Relaxed crystal structures

CsPd2Si2 (I4/mmm), relaxed in r2SCAN+rVV10:
{"group": "I4/mmm", "cell": {"a": 4.118, "c": 14.544}, "sites": [["Cs", "2a", 0, 0, 0], ["Pd", "4d", 0, 0.5, 0.25], ["Si", "4e", 0, 0, 0.335]]}

Na2Sc4Pd5 (I4/mmm), relaxed in r2SCAN+rVV10:
{"group": "I4/mmm", "cell": {"a": 3.293, "c": 39.741}, "sites": [["Pd", "2a", 0, 0, 0], ["Pd", "4e", 0, 0, 0.0807], ["Pd", "4e", 0, 0, 0.1589], ["Sc", "4e", 0, 0, 0.459], ["Sc", "4e", 0, 0, 0.3764], ["Na", "4e", 0, 0, 0.2905]]}

Na2Lu6Pd5Ag2 (I4/mmm), relaxed in r2SCAN+rVV10:
{"group": "I4/mmm", "cell": {"a": 3.408, "c": 54.927}, "sites": [["Pd", "2a", 0, 0, 0], ["Pd", "4e", 0, 0, 0.062], ["Pd", "4e", 0, 0, 0.1236], ["Ag", "4e", 0, 0, 0.1863], ["Lu", "4e", 0, 0, 0.4691], ["Lu", "4e", 0, 0, 0.4074], ["Lu", "4e", 0, 0, 0.346], ["Na", "4e", 0, 0, 0.2774]]}

CsPd4Al2Te2 (I4/mmm), relaxed in r2SCAN+rVV10:
{"group": "I4/mmm", "cell": {"a": 4.304, "c": 21.659}, "sites": [["Cs", "2a", 0, 0, 0], ["Pd", "8g", 0, 0.5, 0.1839], ["Al", "4e", 0, 0, 0.2497], ["Te", "4e", 0, 0, 0.3956]]}

KPd2AlBi (I4/mmm), relaxed in r2SCAN+rVV10:
{"group": "I4/mmm", "cell": {"a": 4.4, "c": 23.26}, "sites": [["Al", "2a", 0, 0, 0], ["Al", "2b", 0, 0, 0.5], ["Pd", "8g", 0, 0.5, 0.0606], ["Bi", "4e", 0, 0, 0.1363], ["K", "4e", 0, 0, 0.3077]]}

KPd2TlAl (I4/mmm), relaxed in r2SCAN+rVV10:
{"group": "I4/mmm", "cell": {"a": 4.147, "c": 26.082}, "sites": [["Al", "2a", 0, 0, 0], ["Al", "2b", 0, 0, 0.5], ["Pd", "8g", 0, 0.5, 0.0589], ["Tl", "4e", 0, 0, 0.134], ["K", "4e", 0, 0, 0.3057]]}

BaPd2Ge2 (I4/mmm), relaxed in r2SCAN+rVV10:
{"group": "I4/mmm", "cell": {"a": 4.433, "c": 11.056}, "sites": [["Ba", "2a", 0, 0, 0], ["Pd", "4d", 0, 0.5, 0.25], ["Ge", "4e", 0, 0, 0.3559]]}
